Relaxed surfaces of SnTe5 (P2/m)

Miller indices refer to the conventional cell with roughly a = 5.6 Å, b = 4.4 Å, c = 8.1 Å, beta = 93.7°. A slab's termination, or an adsorbate's site, needn't be the most stable one. Unless it was free, the lattice is the bulk crystal's, which may come from another functional.

A (21-2) slab (18 Sn and 90 Te atoms), relaxed in r2SCAN+rVV10:
108
Lattice="9.4827 0 0 3.5879 19.499 0 0 0 33.3153" pbc="T T F"
Te 7.364 7.502 7.273
Te 9.848 18.128 7.301
Te 12.587 18.665 7.389
Te 6.241 18.663 7.638
Te 6.317 15.95 7.882
Te 3.169 6.072 8.325
Te 9.878 15.581 8.352
Sn 3.419 15.756 8.558
Sn 5.904 5.793 8.874
Te 3.427 12.862 8.864
Te 8.526 9.334 9.053
Te 6.163 2.972 9.168
Te 8.97 3.037 9.359
Te 6.199 12.744 9.4
Te 2.808 3.505 9.463
Te 9.376 12.297 9.847
Te 2.693 0.194 10.246
Sn 9.148 0.113 10.323
Te 3.091 9.923 10.397
Sn 6.055 9.958 10.487
Te 9.705 19.353 10.555
Te 3.489 16.601 11.331
Te 9.007 6.633 11.488
Te 6.147 6.884 11.48
Te 2.924 7.288 11.505
Te 9.565 16.437 11.513
Te 6.283 16.435 11.576
Te 2.757 3.959 12.212
Te 9.408 13.493 12.329
Sn 9.204 3.775 12.357
Sn 6.3 13.538 12.432
Te 3.316 13.514 12.635
Te 6.173 3.516 12.672
Te 9.399 0.811 13.344
Te 6.491 10.528 13.344
Te 6.059 0.643 13.378
Te 2.69 0.604 13.623
Te 9.281 10.304 13.567
Te 3.116 10.845 13.651
Te 2.933 7.642 14.295
Te 9.46 17.213 14.332
Sn 9.369 7.384 14.508
Sn 6.408 17.146 14.556
Te 3.387 17.213 14.789
Te 6.36 7.182 14.855
Te 9.538 4.462 15.431
Te 6.149 4.115 15.536
Te 6.494 14.216 15.541
Te 3.211 14.454 15.626
Te 2.843 4.267 15.651
Te 9.282 14.011 15.785
Te 5.977 1.32 16.404
Te 3.032 11.35 16.433
Sn 2.947 1.337 16.658
Sn 9.483 11.086 16.658
Te 9.401 1.353 16.911
Te 6.451 10.823 16.882
Te 9.683 8.162 17.53
Te 6.271 7.718 17.689
Te 6.639 17.906 17.664
Te 2.988 7.957 17.775
Te 3.334 18.058 17.779
Te 9.427 17.71 17.885
Te 6.096 4.96 18.527
Te 3.123 14.99 18.46
Sn 3.074 5.026 18.759
Sn 9.596 14.789 18.807
Te 9.505 4.96 18.983
Te 6.549 14.53 19.021
Te 3.204 2.069 19.693
Te 6.366 11.327 19.664
Te 9.684 11.868 19.749
Te 9.318 2.031 19.937
Te 5.979 1.862 19.971
Te 2.992 11.644 19.971
Te 12.792 18.656 20.644
Te 6.167 8.658 20.68
Sn 3.183 8.634 20.883
Te 9.557 8.68 20.987
Sn 9.761 18.398 20.958
Te 6.725 18.214 21.103
Te 3.2 5.737 21.74
Te 9.4 5.736 21.803
Te 6.559 14.884 21.81
Te 3.336 15.289 21.835
Te 9.958 15.54 21.827
Te 5.994 5.572 21.984
Te 9.26 2.819 22.76
Sn 3.427 12.215 22.829
Te 6.392 12.25 22.918
Sn 6.229 2.56 22.993
Te 3.202 2.48 23.069
Te 9.589 9.876 23.469
Te 3.284 9.428 23.915
Te 6.675 18.668 23.852
Te 9.995 19.135 23.957
Te 12.803 19.2 24.147
Te 10.44 12.839 24.262
Sn 3.578 16.38 24.442
Te 6.055 9.311 24.451
Sn 6.063 6.417 24.757
Te 9.087 6.591 24.963
Te 6.314 16.1 24.99
Te 3.166 6.223 25.433
Te 3.242 3.509 25.677
Te 6.378 3.507 25.927
Te 9.117 4.044 26.014
Te 11.601 14.671 26.042

A (211) slab (5 Sn and 25 Te atoms), relaxed in r2SCAN+rVV10:
30
Lattice="9.1499 0 0 -3.5296 9.5542 0 0 0 27.1395" pbc="T T F"
Te 3.857 9.093 7.174
Te 1.636 9.326 8.777
Te 0.404 2.41 8.951
Te 5.087 2.542 9.09
Te 5.222 6.024 9.546
Sn 5.521 9.157 9.502
Te 2.255 2.581 11.032
Te -1.201 9.006 11.068
Sn 7.215 2.855 11.232
Te -1.659 6.029 11.3
Te 3.08 5.962 11.35
Te 3.471 9.405 11.575
Te 0.542 3.003 13.265
Te 5.12 3.038 13.437
Te 0.637 6.087 13.57
Sn 5.212 6.087 13.57
Te 5.305 9.137 13.702
Te 0.733 9.171 13.875
Te 6.953 2.77 15.565
Te 2.934 6.146 15.84
Te -1.805 6.212 15.789
Sn 3.21 9.319 15.907
Te 2.55 0.04 16.108
Te 2.475 3.169 16.071
Sn 4.903 3.018 17.637
Te 5.202 6.151 17.593
Te 8.867 0.078 18.049
Te 4.4 0.21 18.188
Te -0.361 2.849 18.362
Te 6.567 3.081 19.966

A (211) slab (8 Sn and 40 Te atoms), relaxed in r2SCAN+rVV10:
48
Lattice="9.1499 0 0 -3.5296 9.5542 0 0 0 33.7628" pbc="T T F"
Te 8.408 1.07 7.35
Te 5.997 6.366 8.749
Te -0.156 3.303 8.789
Te 4.31 0.395 9.129
Te 4.895 3.069 9.247
Sn 5.682 9.046 9.464
Te 2.345 0.05 11.099
Sn 7.233 3.021 11.116
Te -1.731 5.989 11.121
Te 3.547 9.414 11.332
Te 2.486 3.35 11.459
Te 2.917 6.132 11.527
Te 0.311 3.069 13.308
Te 5.425 9.109 13.442
Te 5.027 2.938 13.518
Sn 5.233 6.034 13.471
Te 0.551 6.217 13.655
Te 0.956 9.115 13.795
Te 6.885 2.64 15.637
Te -1.621 6.077 15.621
Te 3.124 6.014 15.817
Sn 3.221 9.112 15.809
Te 2.471 2.59 15.895
Te -1.437 9.126 15.854
Te 0.335 2.626 17.909
Te 4.924 5.738 17.946
Te 5.577 9.161 17.867
Sn 4.826 2.639 17.954
Te 0.518 5.674 18.142
Te 1.163 9.112 18.126
Te 7.092 2.636 19.968
Te -1.654 5.534 20.108
Te 3.02 8.813 20.245
Te 2.622 2.643 20.321
Sn 2.815 5.717 20.292
Te -1.413 8.682 20.455
Te 5.13 5.619 22.236
Te 5.562 8.402 22.304
Te 4.501 2.337 22.431
Te 0.629 5.763 22.642
Sn 0.815 8.73 22.647
Te 0.082 2.147 22.664
Sn 2.366 2.705 24.299
Te 3.153 8.683 24.516
Te 7.267 1.802 24.634
Te 2.051 5.386 25.013
Te -0.946 8.448 24.974
Te 3.169 1.127 26.412

A (311) slab (7 Sn and 35 Te atoms), relaxed in r2SCAN+rVV10 with the first 18 atoms held:
42
Lattice="9.1499 0 0 3.6515 12.7898 0 0 0 28.1353" pbc="T T F"
Te 5.353 9.796 11.824
Te 10.099 9.767 12.088
Sn 5.212 6.758 12.418
Te 9.787 6.758 12.418
Te 9.475 3.75 12.749
Te 5.072 3.721 13.013
Te 8.882 0.385 13.473
Te 4.479 0.356 13.737
Sn 3.243 10.137 14.068
Te 7.818 10.137 14.068
Te 7.507 7.129 14.398
Te 3.103 7.1 14.662
Te 6.913 3.764 15.122
Te 2.51 3.735 15.386
Te 2.198 0.726 15.717
Sn 6.773 0.726 15.717
Te 5.538 10.508 16.048
Te 10.284 10.479 16.311
Te 7.434 1.029 7.205
Te 9.03 2.926 8.454
Te 4.954 3.388 8.913
Te 4.532 0.608 9.12
Sn 9.113 0.072 9.376
Te 6.797 6.287 9.987
Te 3.156 9.758 10.131
Te 2.901 6.434 10.493
Te 2.545 3.611 10.805
Sn 7.216 3.575 10.774
Te 2.592 0.455 11.141
Te 7.008 0.481 11.352
Te 4.978 7.004 16.783
Te 9.393 7.03 16.994
Te 9.44 3.873 17.33
Sn 4.769 3.909 17.361
Te 9.084 1.051 17.642
Te 3.331 10.516 18.004
Te 5.189 1.198 18.149
Sn 2.873 7.413 18.759
Te 7.454 6.877 19.015
Te 7.031 4.097 19.222
Te 2.955 4.559 19.681
Te 4.551 6.456 20.931

A (310) slab (7 Sn and 35 Te atoms), relaxed in r2SCAN+rVV10 with the first 19 atoms held:
42
Lattice="8.1059 0 0 0.4606 13.914 0 0 0 28.597" pbc="T T F"
Te 2.59 3.232 11.81
Sn 8.106 7.768 12.042
Te 5.516 12.304 12.274
Te 0.809 0.433 12.901
Te 6.836 5.074 12.895
Te 4.053 9.71 12.898
Te 2.59 7.116 13.522
Sn 8.106 11.652 13.753
Te 5.055 2.274 13.985
Te 0.809 4.317 14.612
Te 6.836 8.958 14.606
Te 4.053 13.594 14.609
Te 2.59 11 15.233
Sn 7.645 1.622 15.465
Te 5.055 6.158 15.696
Te 3.592 3.564 16.32
Te 0.809 8.201 16.323
Te 6.836 12.842 16.317
Te 2.129 0.97 16.944
Te 5.649 0.582 7.132
Te 4.471 12.453 7.88
Te 5.453 4.649 8.842
Sn 8.492 13.814 8.793
Te 7.325 11.24 9.358
Te 3.979 2.297 9.528
Te 3.312 13.286 10.271
Sn 7.943 3.897 10.416
Te 5.514 8.402 10.53
Te 6.807 1.247 11.141
Te 4.007 6.016 11.142
Te 1.235 10.39 11.083
Sn 7.577 5.579 17.247
Te 4.979 10.239 17.59
Te 3.893 7.704 18.041
Te 6.49 2.824 18.127
Te 0.668 12.241 18.228
Sn 7.691 9.574 18.57
Te 2.102 4.857 18.686
Te 0.611 2.792 19.749
Te 6.614 6.994 19.897
Te 2.121 9.117 20.232
Te 0.779 7.123 21.501

A (010) slab (8 Sn and 40 Te atoms), relaxed in r2SCAN+rVV10:
48
Lattice="9.4827 0 0 3.5879 9.5907 0 0 0 31.2573" pbc="T T F"
Sn 0 0 7.309
Te 6.39 0.174 7.337
Te 6.681 9.417 7.337
Te 6.641 2.572 8.72
Te 6.43 7.019 8.72
Te 9.495 2.274 9.16
Te 3.575 7.317 9.16
Te 3.223 2.177 9.548
Te 9.848 7.414 9.548
Sn 6.535 4.795 11.246
Sn 0 0 11.384
Te 3.477 4.411 11.37
Te 9.594 5.179 11.37
Te 3.06 0.034 11.492
Te 10.01 9.556 11.492
Te 6.693 2.573 13.286
Te 6.377 7.018 13.286
Te 9.487 2.27 13.502
Te 3.583 7.321 13.502
Te 3.295 2.358 13.614
Te 9.776 7.233 13.614
Sn 0 0 15.59
Te 3.48 4.551 15.552
Te 9.591 5.04 15.552
Te 3.056 0.245 15.705
Sn 6.535 4.795 15.668
Te 10.015 9.346 15.705
Te 3.24 2.438 17.643
Te 9.83 7.153 17.643
Te 6.531 2.525 17.755
Te 6.54 7.065 17.755
Te 9.325 2.223 17.972
Te 3.746 7.368 17.972
Te 3.475 4.761 19.765
Te 9.596 4.83 19.765
Te 3.059 0.384 19.887
Sn 6.535 4.795 19.873
Te 10.012 9.207 19.887
Sn 0 0 20.012
Te 3.312 2.618 21.71
Te 9.758 6.972 21.71
Te 6.523 2.521 22.098
Te 6.548 7.07 22.098
Te 9.377 2.224 22.537
Te 3.693 7.367 22.537
Te 9.628 4.621 23.92
Sn 6.535 4.795 23.948
Te 3.442 4.969 23.92

A (110) slab (5 Sn and 25 Te atoms), relaxed in r2SCAN+rVV10 with the first 14 atoms held:
30
Lattice="7.0496 0 0 -0.5296 8.0886 0 0 0 30.4869" pbc="T T F"
Sn 3.965 7.921 11.5
Te 1.648 0.919 12.066
Te 5.612 2.501 12.476
Te 2.952 3.793 13.193
Te 0.292 5.085 13.909
Te 4.255 6.668 14.319
Sn 1.409 7.754 14.885
Te 6.143 0.751 15.451
Te 3.056 2.334 15.861
Te 0.396 3.626 16.577
Te 4.786 4.918 17.294
Te 1.7 6.501 17.704
Sn 5.904 7.587 18.27
Te 3.587 0.584 18.836
Te 5.457 5.566 7.179
Te 3 6.827 7.252
Sn 0.195 0.082 8.234
Te 4.436 1.081 8.518
Te 1.176 3.147 8.961
Te 5.578 3.912 9.802
Te 2.746 5.12 10.475
Te -0.244 6.887 10.872
Te 0.55 2.189 19.245
Te 5.064 3.491 19.804
Te 2.258 4.796 20.642
Te 6.129 6.507 21.21
Sn 3.292 7.639 21.587
Te 0.941 0.597 22.298
Te 5.112 2.139 22.666
Te 2.638 3.439 23.032
